Relaxed structures from a DFT study of the reaction SiH2Cl* + H* → SiH2* + HCl(g) (elimination from an adsorbed fragment; the group's Cl leaves with the other site's H) at the two atoms of one dimer (Ge-SiH2Cl and Ge-H) on otherwise H-covered Si(001)-2×1

They can include metastable forms and reference structures, such as a clean host or a free molecule. Learned potentials proposed many of the starting structures, and made any amorphous part.

A slab (ClGe2H49Si111), relaxed in r2SCAN+rVV10 with the first 64 atoms held:
163
Lattice="15.3748 0 0 0 15.3748 0 0 0 25" pbc="T T F"
H 1.922 0.789 6
H 5.766 0.789 6
H 9.609 0.789 6
H 13.453 0.789 6
H 1.922 3.055 6
H 5.766 3.055 6
H 9.609 3.055 6
H 13.453 3.055 6
H 1.922 4.633 6
H 5.766 4.633 6
H 9.609 4.633 6
H 13.453 4.633 6
H 1.922 6.899 6
H 5.766 6.899 6
H 9.609 6.899 6
H 13.453 6.899 6
H 1.922 8.476 6
H 5.766 8.476 6
H 9.609 8.476 6
H 13.453 8.476 6
H 1.922 10.742 6
H 5.766 10.742 6
H 9.609 10.742 6
H 13.453 10.742 6
H 1.922 12.32 6
H 5.766 12.32 6
H 9.609 12.32 6
H 13.453 12.32 6
H 1.922 14.586 6
H 5.766 14.586 6
H 9.609 14.586 6
H 13.453 14.586 6
Si 1.922 1.922 6.968
Si 5.766 1.922 6.968
Si 9.609 1.922 6.968
Si 13.453 1.922 6.968
Si 1.922 5.766 6.968
Si 5.766 5.766 6.968
Si 9.609 5.766 6.968
Si 13.453 5.766 6.968
Si 1.922 9.609 6.968
Si 5.766 9.609 6.968
Si 9.609 9.609 6.968
Si 13.453 9.609 6.968
Si 1.922 13.453 6.968
Si 5.766 13.453 6.968
Si 9.609 13.453 6.968
Si 13.453 13.453 6.968
Si 0 1.922 8.327
Si 3.844 1.922 8.327
Si 7.687 1.922 8.327
Si 11.531 1.922 8.327
Si 0 5.766 8.327
Si 3.844 5.766 8.327
Si 7.687 5.766 8.327
Si 11.531 5.766 8.327
Si 0 9.609 8.327
Si 3.844 9.609 8.327
Si 7.687 9.609 8.327
Si 11.531 9.609 8.327
Si 0 13.453 8.327
Si 3.844 13.453 8.327
Si 7.687 13.453 8.327
Si 11.531 13.453 8.327
Si 3.876 0 9.684
Si 7.654 0 9.684
Si 11.564 0 9.684
Si 15.342 0 9.684
Si 3.875 3.843 9.682
Si 7.655 3.843 9.684
Si 11.565 3.843 9.683
Si 15.342 3.843 9.684
Si 3.877 7.687 9.684
Si 7.656 7.687 9.686
Si 11.563 7.687 9.685
Si 15.341 7.687 9.686
Si 3.875 11.532 9.682
Si 7.655 11.531 9.684
Si 11.565 11.532 9.683
Si 15.342 11.531 9.684
Si 1.922 0 10.958
Si 9.609 0 10.957
Si 1.922 3.843 10.959
Si 9.61 3.842 10.957
Si 1.922 7.687 10.959
Si 9.61 7.687 10.963
Si 1.922 11.531 10.959
Si 9.611 11.533 10.957
Si 5.765 0 11.125
Si 13.453 0 11.126
Si 5.764 3.84 11.122
Si 13.454 3.842 11.125
Si 5.767 7.687 11.126
Si 13.451 7.687 11.13
Si 5.764 11.534 11.122
Si 13.454 11.533 11.125
Si 1.921 1.922 12.275
Si 9.609 1.921 12.274
Si 1.922 5.765 12.275
Si 9.612 5.762 12.275
Si 1.922 9.609 12.275
Si 9.613 9.613 12.275
Si 1.922 13.453 12.275
Si 9.609 13.454 12.273
Si 5.764 1.921 12.527
Si 13.453 1.921 12.528
Si 5.762 5.76 12.522
Si 13.454 5.762 12.529
Si 5.762 9.614 12.522
Si 13.454 9.613 12.529
Si 5.764 13.454 12.527
Si 13.453 13.454 12.528
Si 0.109 1.922 13.769
Si 3.734 1.921 13.768
Si 7.795 1.917 13.766
Si 11.421 1.916 13.767
Si 7.793 5.741 13.753
Si 11.423 5.74 13.768
Si 0.11 5.765 13.77
Si 3.735 5.764 13.768
Si 0.111 9.61 13.769
Si 3.735 9.611 13.768
Si 7.793 9.634 13.753
Si 11.423 9.635 13.768
Si 0.109 13.453 13.769
Si 3.734 13.453 13.768
Si 7.795 13.457 13.766
Si 11.421 13.458 13.767
Si 0.718 0 14.988
Si 3.126 0 14.988
Si 8.404 0 14.988
Si 10.812 0 14.988
Si 0.719 3.843 14.989
Si 3.127 3.843 14.989
Si 8.402 3.834 14.989
Si 10.81 3.829 14.993
Si 0.719 7.687 14.988
Si 3.129 7.687 14.986
Ge 8.351 7.687 15.033
Ge 10.849 7.687 15.035
Si 0.719 11.532 14.989
Si 3.127 11.532 14.989
Si 8.402 11.541 14.989
Si 10.81 11.545 14.993
H 0.182 0 16.382
H 3.662 0 16.381
H 7.866 -0.001 16.38
H 11.349 0 16.381
H 0.183 3.843 16.383
H 3.664 3.844 16.382
H 7.862 3.84 16.382
H 11.347 3.832 16.386
H 0.186 7.687 16.383
H 3.666 7.688 16.38
H 0.183 11.531 16.383
H 3.665 11.531 16.382
H 7.862 11.534 16.381
H 11.347 11.543 16.386
H 11.4 7.688 16.466
Si 7.338 7.692 17.183
H 6.501 6.483 17.372
H 6.494 8.899 17.361
Cl 8.769 7.704 18.668

A slab (Ge2H48Si111), relaxed in r2SCAN+rVV10 with the first 64 atoms held:
161
Lattice="15.3748 0 0 0 15.3748 0 0 0 25" pbc="T T F"
H 1.922 0.789 6
H 5.766 0.789 6
H 9.609 0.789 6
H 13.453 0.789 6
H 1.922 3.055 6
H 5.766 3.055 6
H 9.609 3.055 6
H 13.453 3.055 6
H 1.922 4.633 6
H 5.766 4.633 6
H 9.609 4.633 6
H 13.453 4.633 6
H 1.922 6.899 6
H 5.766 6.899 6
H 9.609 6.899 6
H 13.453 6.899 6
H 1.922 8.476 6
H 5.766 8.476 6
H 9.609 8.476 6
H 13.453 8.476 6
H 1.922 10.742 6
H 5.766 10.742 6
H 9.609 10.742 6
H 13.453 10.742 6
H 1.922 12.32 6
H 5.766 12.32 6
H 9.609 12.32 6
H 13.453 12.32 6
H 1.922 14.586 6
H 5.766 14.586 6
H 9.609 14.586 6
H 13.453 14.586 6
Si 1.922 1.922 6.968
Si 5.766 1.922 6.968
Si 9.609 1.922 6.968
Si 13.453 1.922 6.968
Si 1.922 5.766 6.968
Si 5.766 5.766 6.968
Si 9.609 5.766 6.968
Si 13.453 5.766 6.968
Si 1.922 9.609 6.968
Si 5.766 9.609 6.968
Si 9.609 9.609 6.968
Si 13.453 9.609 6.968
Si 1.922 13.453 6.968
Si 5.766 13.453 6.968
Si 9.609 13.453 6.968
Si 13.453 13.453 6.968
Si 0 1.922 8.327
Si 3.844 1.922 8.327
Si 7.687 1.922 8.327
Si 11.531 1.922 8.327
Si 0 5.766 8.327
Si 3.844 5.766 8.327
Si 7.687 5.766 8.327
Si 11.531 5.766 8.327
Si 0 9.609 8.327
Si 3.844 9.609 8.327
Si 7.687 9.609 8.327
Si 11.531 9.609 8.327
Si 0 13.453 8.327
Si 3.844 13.453 8.327
Si 7.687 13.453 8.327
Si 11.531 13.453 8.327
Si 7.657 0 9.681
Si 11.574 -0.001 9.676
Si 15.349 0 9.68
Si 3.853 3.838 9.674
Si 7.652 3.847 9.69
Si 15.324 3.844 9.683
Si 11.531 3.856 9.705
Si 3.875 7.686 9.687
Si 7.656 7.686 9.687
Si 11.56 7.68 9.693
Si 15.338 7.686 9.683
Si 3.891 11.528 9.688
Si 7.666 11.53 9.687
Si 11.583 11.537 9.671
Si 15.359 11.534 9.677
Si 3.879 15.372 9.683
Si 9.619 0.013 10.941
Si 9.635 11.555 10.941
Si 1.904 3.838 10.955
Si 9.574 3.907 11.021
Si 1.918 7.685 10.958
Si 9.6 7.707 10.977
Si 1.936 11.526 10.958
Si 1.926 15.37 10.958
Si 13.463 0.004 11.116
Si 5.741 3.807 11.096
Si 13.434 3.851 11.127
Si 5.768 7.672 11.129
Si 13.455 7.687 11.129
Si 5.782 11.508 11.139
Si 13.472 11.544 11.105
Si 5.767 15.355 11.123
Si 1.919 1.917 12.273
Si 9.621 1.929 12.257
Si 1.89 5.759 12.269
Si 1.94 9.605 12.276
Si 9.691 9.644 12.253
Si 1.934 13.448 12.273
Si 9.63 13.47 12.262
Si 9.592 5.851 12.393
Si 5.757 1.9 12.52
Si 13.456 1.922 12.517
Si 5.703 5.717 12.485
Si 13.414 5.764 12.538
Si 13.469 9.632 12.497
Si 5.778 13.435 12.534
Si 13.469 13.46 12.512
Si 5.785 9.578 12.555
Si 7.805 1.853 13.73
Si 0.111 9.616 13.745
Si 7.877 9.649 13.717
Si 0.107 1.916 13.765
Si 3.731 1.914 13.768
Si 11.431 1.929 13.755
Si 7.665 5.634 13.821
Si 0.076 5.757 13.761
Si 3.698 5.755 13.763
Si 11.42 5.854 13.85
Si 3.742 9.594 13.79
Si 11.485 9.576 13.766
Si 0.118 13.449 13.762
Si 3.744 13.444 13.771
Si 7.821 13.438 13.758
Si 11.444 13.467 13.752
Si 10.834 0.006 14.978
Si 8.44 3.722 14.973
Si 0.701 3.84 14.985
Si 3.11 3.833 14.987
Si 10.844 3.855 14.972
Si 0.672 7.687 14.967
Si 3.072 7.674 14.987
Si 0.72 11.525 14.981
Si 3.128 11.526 14.994
Si 8.48 11.538 14.977
Si 10.888 11.527 14.952
Si 8.427 15.344 14.983
Si 0.718 15.369 14.984
Si 3.127 15.367 14.987
Ge 8.863 7.964 15.122
Ge 11.31 7.761 15.41
H 5.757 7.526 15.63
Si 7.035 6.808 15.84
H 11.37 0.009 16.371
H 7.911 3.684 16.367
H 0.168 3.835 16.379
H 3.652 3.848 16.379
H 11.332 3.805 16.383
H 0.139 7.696 16.361
H 3.552 7.657 16.4
H 0.18 11.523 16.373
H 3.66 11.532 16.389
H 7.927 11.51 16.364
H 11.409 11.547 16.352
H 0.183 15.366 16.378
H 3.661 15.373 16.382
H 7.879 15.366 16.372
H 6.959 5.854 16.969

A slab (Ge2H48Si111), relaxed in r2SCAN+rVV10 with the first 64 atoms held:
161
Lattice="15.3748 0 0 0 15.3748 0 0 0 25" pbc="T T F"
H 1.922 0.789 6
H 5.766 0.789 6
H 9.609 0.789 6
H 13.453 0.789 6
H 1.922 3.055 6
H 5.766 3.055 6
H 9.609 3.055 6
H 13.453 3.055 6
H 1.922 4.633 6
H 5.766 4.633 6
H 9.609 4.633 6
H 13.453 4.633 6
H 1.922 6.899 6
H 5.766 6.899 6
H 9.609 6.899 6
H 13.453 6.899 6
H 1.922 8.476 6
H 5.766 8.476 6
H 9.609 8.476 6
H 13.453 8.476 6
H 1.922 10.742 6
H 5.766 10.742 6
H 9.609 10.742 6
H 13.453 10.742 6
H 1.922 12.32 6
H 5.766 12.32 6
H 9.609 12.32 6
H 13.453 12.32 6
H 1.922 14.586 6
H 5.766 14.586 6
H 9.609 14.586 6
H 13.453 14.586 6
Si 1.922 1.922 6.968
Si 5.766 1.922 6.968
Si 9.609 1.922 6.968
Si 13.453 1.922 6.968
Si 1.922 5.766 6.968
Si 5.766 5.766 6.968
Si 9.609 5.766 6.968
Si 13.453 5.766 6.968
Si 1.922 9.609 6.968
Si 5.766 9.609 6.968
Si 9.609 9.609 6.968
Si 13.453 9.609 6.968
Si 1.922 13.453 6.968
Si 5.766 13.453 6.968
Si 9.609 13.453 6.968
Si 13.453 13.453 6.968
Si 0 1.922 8.327
Si 3.844 1.922 8.327
Si 7.687 1.922 8.327
Si 11.531 1.922 8.327
Si 0 5.766 8.327
Si 3.844 5.766 8.327
Si 7.687 5.766 8.327
Si 11.531 5.766 8.327
Si 0 9.609 8.327
Si 3.844 9.609 8.327
Si 7.687 9.609 8.327
Si 11.531 9.609 8.327
Si 0 13.453 8.327
Si 3.844 13.453 8.327
Si 7.687 13.453 8.327
Si 11.531 13.453 8.327
Si 3.876 0 9.684
Si 7.655 0 9.684
Si 11.564 0 9.684
Si 15.342 0 9.684
Si 3.875 3.843 9.683
Si 7.652 3.842 9.679
Si 11.567 3.842 9.679
Si 15.343 3.843 9.683
Si 3.88 7.687 9.689
Si 7.66 7.687 9.691
Si 11.558 7.687 9.691
Si 15.339 7.687 9.689
Si 3.875 11.532 9.683
Si 7.652 11.533 9.679
Si 11.567 11.533 9.679
Si 15.343 11.532 9.683
Si 9.609 3.839 10.943
Si 9.609 11.535 10.943
Si 1.922 0 10.958
Si 9.609 0 10.958
Si 1.922 3.844 10.959
Si 1.922 7.687 10.96
Si 9.609 7.687 10.98
Si 1.922 11.53 10.959
Si 5.765 0 11.125
Si 13.453 0 11.124
Si 5.765 3.841 11.121
Si 13.454 3.841 11.122
Si 5.772 7.687 11.135
Si 13.447 7.687 11.135
Si 5.764 11.533 11.122
Si 13.454 11.533 11.121
Si 1.922 1.922 12.274
Si 9.609 1.925 12.267
Si 9.609 5.749 12.278
Si 1.922 5.765 12.276
Si 1.922 9.609 12.276
Si 9.609 9.625 12.278
Si 9.609 13.45 12.267
Si 1.922 13.453 12.274
Si 5.764 1.922 12.526
Si 13.454 1.922 12.526
Si 5.767 5.756 12.531
Si 13.452 5.756 12.531
Si 5.766 9.618 12.531
Si 13.452 9.618 12.531
Si 5.764 13.453 12.526
Si 13.454 13.453 12.526
Si 0.109 1.922 13.768
Si 3.734 1.922 13.768
Si 7.797 1.916 13.762
Si 11.421 1.916 13.761
Si 7.803 5.715 13.768
Si 11.416 5.715 13.768
Si 0.109 5.764 13.771
Si 3.735 5.764 13.771
Si 0.109 9.61 13.77
Si 3.735 9.611 13.77
Si 7.802 9.66 13.768
Si 11.416 9.66 13.768
Si 0.11 13.453 13.768
Si 3.734 13.453 13.768
Si 7.797 13.459 13.761
Si 11.421 13.459 13.761
Si 0.718 0 14.987
Si 3.126 0 14.987
Si 8.406 0 14.981
Si 10.813 0 14.981
Si 0.718 3.843 14.989
Si 3.126 3.843 14.989
Si 8.406 3.814 15.008
Si 10.813 3.814 15.008
Si 0.717 7.687 14.989
Si 3.127 7.688 14.989
Ge 8.236 7.687 15.008
Ge 10.982 7.687 15.008
Si 0.718 11.532 14.989
Si 3.126 11.532 14.989
Si 8.406 11.561 15.008
Si 10.812 11.56 15.008
H 0.182 0 16.381
H 3.661 0.001 16.381
H 7.868 -0.001 16.374
H 11.351 0 16.374
H 0.181 3.841 16.383
H 3.662 3.841 16.383
H 7.86 3.815 16.398
H 11.36 3.815 16.398
H 0.183 7.687 16.383
H 3.661 7.688 16.383
H 0.182 11.533 16.383
H 3.662 11.534 16.383
H 7.859 11.56 16.398
H 11.359 11.56 16.398
Si 9.609 7.688 16.901
H 9.61 6.457 17.728
H 9.608 8.924 17.72
